Relaxed structures: PoSbI

In PoSbI, one I atom in 12 was replaced by Se or Te. All runs used one cell of 36 atoms, in which the atoms and the lattice relaxed.

PoSbI (C2/m), relaxed in r2SCAN+D3(BJ) (our DFT code):
{"group": "C2/m", "cell": {"a": 13.969, "b": 4.33, "c": 9.337, "beta": 128.37}, "sites": [["I", "4i", 0.0798, 0.5, 0.8572], ["Po", "4i", 0.177, 0, 0.6055], ["Sb", "4i", 0.13, 0, 0.2531]]}

PoSbI (C2/m), relaxed in rVV10 (our DFT code):
{"group": "C2/m", "cell": {"a": 13.898, "b": 4.409, "c": 9.333, "beta": 127.25}, "sites": [["I", "4i", 0.0832, 0.5, 0.8596], ["Po", "4i", 0.1743, 0, 0.6088], ["Sb", "4i", 0.1316, 0, 0.2531]]}

PoSbI (C2/m), relaxed in LDA (CP2K):
{"group": "C2/m", "cell": {"a": 13.672, "b": 4.29, "c": 9.084, "beta": 127.86}, "sites": [["I", "4i", 0.0828, 0.5, 0.8596], ["Po", "4i", 0.1757, 0, 0.6097], ["Sb", "4i", 0.1297, 0, 0.2489]]}

Se substituting for I in PoSbI (C2/m), 1 in 12, relaxed in r2SCAN+D3(BJ) (our DFT code):
36
Lattice="-7.3437 6.4932 0.0244 7.3437 6.4932 -0.0244 -1.9637 0 -13.7691" pbc="T T T"
Sb -3.871 4.303 -13.675
Sb -3.871 8.683 -13.675
Sb -7.372 6.493 -13.619
Po 1.133 6.493 -12.111
Po -6.231 4.285 -11.993
Po -6.231 8.701 -11.993
I -2.699 2.149 -11.602
I -2.6 6.493 -11.632
I -2.699 10.838 -11.602
I -0.256 4.342 -8.947
I -7.631 6.493 -8.9
I -0.256 8.645 -8.947
Po -4.183 4.326 -8.622
Po 3.178 6.493 -8.628
Po -4.183 8.66 -8.622
Sb -2.851 2.163 -6.931
Sb -2.852 6.493 -6.919
Sb -2.851 10.823 -6.931
Sb 0.871 2.164 -6.823
Sb 0.881 6.493 -6.826
Sb 0.871 10.823 -6.823
Po 2.203 4.331 -5.133
Po -5.153 6.493 -5.113
Po 2.203 8.656 -5.133
I -1.7 4.372 -4.789
I 5.673 6.493 -4.842
I -1.7 8.614 -4.789
I 0.742 2.246 -2.208
I 0.742 10.741 -2.208
Se 0.893 6.493 -1.946
Po 4.289 4.327 -1.784
Po 4.289 8.66 -1.784
Po -3.116 6.493 -1.664
Sb 1.756 4.562 -0.305
Sb 1.756 8.424 -0.305
Sb 5.481 6.493 -0.021

Se substituting for I in PoSbI (C2/m), 1 in 12, relaxed in rVV10 (our DFT code):
36
Lattice="-7.5762 6.5925 0.0058 7.5762 6.5925 -0.0058 -2.0598 0 -13.4826" pbc="T T T"
Sb -4.033 4.365 -13.422
Sb -4.033 8.82 -13.422
Sb -7.612 6.592 -13.324
Po 1.163 6.592 -11.785
Po -6.425 4.334 -11.678
Po -6.425 8.851 -11.678
I -2.742 2.174 -11.355
I -2.657 6.592 -11.355
I -2.742 11.011 -11.355
I -0.33 4.395 -8.776
I -7.952 6.592 -8.751
I -0.33 8.79 -8.776
Po -4.345 4.389 -8.541
Po 3.238 6.592 -8.519
Po -4.345 8.796 -8.541
Sb -2.997 2.194 -6.808
Sb -2.986 6.592 -6.812
Sb -2.997 10.991 -6.808
Sb 0.904 2.198 -6.66
Sb 0.904 10.987 -6.66
Sb 0.899 6.592 -6.647
Po 2.251 4.395 -4.928
Po -5.313 6.592 -4.939
Po 2.251 8.79 -4.928
I -1.715 4.448 -4.673
I 5.87 6.592 -4.703
I -1.715 8.737 -4.673
I 0.697 2.221 -2.153
I 0.697 10.964 -2.153
Se 0.855 6.592 -1.927
Po 4.401 4.387 -1.816
Po 4.401 8.798 -1.816
Po -3.21 6.592 -1.718
Sb 1.825 4.629 -0.269
Sb 1.825 8.556 -0.269
Sb 5.647 6.592 -0.047

Se substituting for I in PoSbI (C2/m), 1 in 12, relaxed in LDA (CP2K):
36
Lattice="-7.1793 6.4502 0.0107 7.1793 6.4502 -0.0107 -1.9443 0 -13.4445" pbc="T T T"
Sb 3.461 6.45 -13.451
Sb -7.22 6.45 -13.407
Sb -3.762 4.258 -13.326
Sb -3.762 8.643 -13.326
Po 1.046 6.45 -11.791
Po -6.177 4.236 -11.71
Po -6.177 8.664 -11.71
I -2.623 2.117 -11.262
I -2.548 6.45 -11.284
I -2.623 10.783 -11.262
I -0.297 4.301 -8.765
I -0.297 8.599 -8.765
I -7.499 6.45 -8.715
Po -4.108 4.294 -8.468
Po 3.07 6.45 -8.456
Po -4.108 8.607 -8.468
Sb -2.786 2.145 -6.793
Sb -2.78 6.45 -6.814
Sb -2.786 10.755 -6.793
Sb 0.805 2.151 -6.627
Sb 0.794 6.45 -6.627
Sb 0.805 10.75 -6.627
Po 2.116 4.314 -4.955
Po -5.036 6.45 -4.961
Po 2.116 8.587 -4.955
I -1.649 4.34 -4.659
I 5.544 6.45 -4.686
I -1.649 8.561 -4.659
I 0.707 2.165 -2.196
I 0.707 10.735 -2.196
Se 0.807 6.45 -1.958
Po 4.237 4.3 -1.763
Po 4.237 8.6 -1.763
Po -2.878 6.45 -1.677
Sb 1.687 4.516 -0.285
Sb 1.687 8.385 -0.285

Te substituting for I in PoSbI (C2/m), 1 in 12, relaxed in r2SCAN+D3(BJ) (our DFT code):
36
Lattice="-7.3403 6.514 0.0334 7.3403 6.514 -0.0334 -1.9464 0 -13.7952" pbc="T T T"
Sb 3.532 6.514 -13.795
Sb -3.841 4.32 -13.669
Sb -3.841 8.708 -13.669
Sb -7.346 6.514 -13.649
Po 1.119 6.514 -12.156
Po -6.209 4.32 -11.995
Po -6.209 8.708 -11.995
I -2.705 2.15 -11.6
I -2.568 6.514 -11.623
I -2.705 10.878 -11.6
I -0.238 4.354 -8.965
I -0.238 8.674 -8.965
I -7.619 6.514 -8.916
Po 3.166 6.514 -8.657
Po -4.165 4.346 -8.631
Po -4.165 8.682 -8.631
Sb -2.838 2.169 -6.962
Sb -2.838 10.859 -6.962
Sb -2.836 6.514 -6.937
Sb 0.884 2.174 -6.848
Sb 0.888 6.514 -6.832
Sb 0.884 10.854 -6.848
Po 2.223 4.338 -5.163
Po 2.223 8.69 -5.163
Po -5.132 6.514 -5.134
I 5.656 6.514 -4.861
I -1.701 4.37 -4.812
I -1.701 8.658 -4.812
I 0.755 2.215 -2.206
I 0.755 10.813 -2.206
Te 0.757 6.514 -2.119
Po 4.298 4.334 -1.767
Po 4.298 8.694 -1.767
Po -3.063 6.514 -1.638
Sb 1.77 4.504 -0.278
Sb 1.77 8.524 -0.278

Te substituting for I in PoSbI (C2/m), 1 in 12, relaxed in rVV10 (our DFT code):
36
Lattice="-7.5852 6.6096 0.0054 7.5852 6.6096 -0.0054 -2.0628 0 -13.5104" pbc="T T T"
Sb -4.032 4.395 -13.441
Sb -4.032 8.824 -13.441
Sb -7.631 6.61 -13.349
Po 1.141 6.61 -11.813
Po -6.423 4.368 -11.685
Po -6.423 8.851 -11.685
I -2.763 2.181 -11.372
I -2.646 6.61 -11.365
I -2.763 11.038 -11.372
I -0.318 4.403 -8.789
I -7.961 6.61 -8.765
I -0.318 8.816 -8.789
Po -4.345 4.407 -8.561
Po -4.345 8.812 -8.561
Po 3.23 6.61 -8.55
Sb -2.995 2.193 -6.845
Sb -2.984 6.61 -6.831
Sb -2.995 11.026 -6.845
Sb 0.917 2.203 -6.676
Sb 0.906 6.61 -6.656
Sb 0.917 11.017 -6.676
Po 2.271 4.41 -4.951
Po -5.308 6.61 -4.953
Po 2.271 8.809 -4.951
I -1.733 4.432 -4.702
I 5.864 6.61 -4.721
I -1.733 8.787 -4.702
I 0.702 2.207 -2.141
Te 0.708 6.61 -2.076
I 0.702 11.012 -2.141
Po 4.416 4.392 -1.803
Po 4.416 8.828 -1.803
Po -3.213 6.61 -1.698
Sb 1.859 4.568 -0.23
Sb 1.859 8.652 -0.23
Sb 5.649 6.61 -0.018
